Relaxed surfaces of W3B2 (Cmmm)

Miller indices refer to the conventional cell with roughly a = 3.1 Å, b = 11.7 Å, c = 3.2 Å. A slab's termination, or an adsorbate's site, needn't be the most stable one. Unless it was free, the lattice is the bulk crystal's, which may come from another functional.

A (111) slab (8 B and 12 W atoms), relaxed in RPBE:
20
Lattice="4.464 0 0 1.0926 6.0181 0 0 0 22.2221" pbc="T T F"
B 1.124 3.71 7.402
B 4.541 2.308 7.623
W 3.383 4.342 7.701
W 1.134 6.002 7.855
W 2.294 1.736 8.147
B 3.365 3.219 9.633
W 1.123 3.95 9.758
W 3.367 5.598 10.003
W 4.531 1.263 10.276
B 2.28 1.982 10.412
B 1.185 2.795 11.81
W 3.398 3.514 11.946
W 1.19 5.197 12.219
W 2.342 0.827 12.465
B 4.564 1.558 12.589
W 1.17 3.041 14.075
W 3.424 4.793 14.367
W 0.082 0.435 14.521
B 3.388 2.469 14.599
B 2.341 1.066 14.82

A (111) slab with N added as an adsorbate (16 B, 1 N and 24 W atoms), relaxed in RPBE with the first 20 atoms held:
41
Lattice="-3.3714 6.0181 0 -5.5566 -6.0181 0 0 0 22.2221" pbc="T T F"
B -4.432 -2.308 6.152
B -3.34 3.71 6.152
B -5.48 -3.71 6.373
B -4.387 2.308 6.373
W -6.637 -1.676 6.451
W -2.173 -1.676 6.451
W -8.887 -0.016 6.605
W -4.423 -0.016 6.605
W -6.634 1.736 6.897
W -2.17 1.736 6.897
B -6.656 -2.799 8.383
B -5.563 3.219 8.383
W -4.434 -2.068 8.508
W -3.341 3.95 8.508
W -6.654 -0.42 8.753
W -2.19 -0.42 8.753
W -5.489 -4.755 9.026
W -4.397 1.263 9.026
B -6.648 1.982 9.162
B -2.184 1.982 9.162
B -4.377 -3.238 10.546
B -3.275 2.809 10.563
W -6.606 -2.503 10.697
W -5.547 3.528 10.705
W -4.379 -0.793 10.934
W -3.285 5.184 10.966
W -6.568 0.824 11.222
W -2.136 0.838 11.236
B -5.47 -4.499 11.319
B -4.368 1.596 11.343
W -4.385 -3.102 12.82
W -3.267 3.127 12.829
W -2.305 -1.21 13.145
B -6.638 -3.586 13.24
W -6.391 -1.232 13.165
B -5.518 2.489 13.188
W -5.458 -5.632 13.266
W -4.356 0.579 13.334
B -6.588 1.071 13.547
B -2.113 1.095 13.563
N -4.342 -1.377 13.963

A (111) slab with O added as an adsorbate (16 B, 1 O and 24 W atoms), relaxed in RPBE with the first 20 atoms held:
41
Lattice="-3.3714 6.0181 0 -5.5566 -6.0181 0 0 0 22.2221" pbc="T T F"
B -4.432 -2.308 6.152
B -3.34 3.71 6.152
B -5.48 -3.71 6.373
B -4.387 2.308 6.373
W -6.637 -1.676 6.451
W -2.173 -1.676 6.451
W -8.887 -0.016 6.605
W -4.423 -0.016 6.605
W -6.634 1.736 6.897
W -2.17 1.736 6.897
B -6.656 -2.799 8.383
B -5.563 3.219 8.383
W -4.434 -2.068 8.508
W -3.341 3.95 8.508
W -6.654 -0.42 8.753
W -2.19 -0.42 8.753
W -5.489 -4.755 9.026
W -4.397 1.263 9.026
B -6.648 1.982 9.162
B -2.184 1.982 9.162
B -4.372 -3.223 10.554
B -3.288 2.808 10.563
W -6.628 -2.495 10.698
W -5.52 3.51 10.702
W -4.369 -0.828 10.964
W -3.296 5.205 10.963
W -6.598 0.817 11.214
W -2.125 0.859 11.233
B -5.468 -4.443 11.347
B -4.381 1.548 11.328
W -4.372 -2.965 12.81
W -3.297 3.016 12.847
B -6.599 -3.63 13.117
W -6.626 -1.229 13.123
W -2.185 -1.218 13.093
W -5.468 -5.594 13.31
W -4.375 0.451 13.269
B -5.547 2.482 13.335
B -6.584 1.1 13.546
B -2.114 1.051 13.577
O -2.752 4.599 14.253
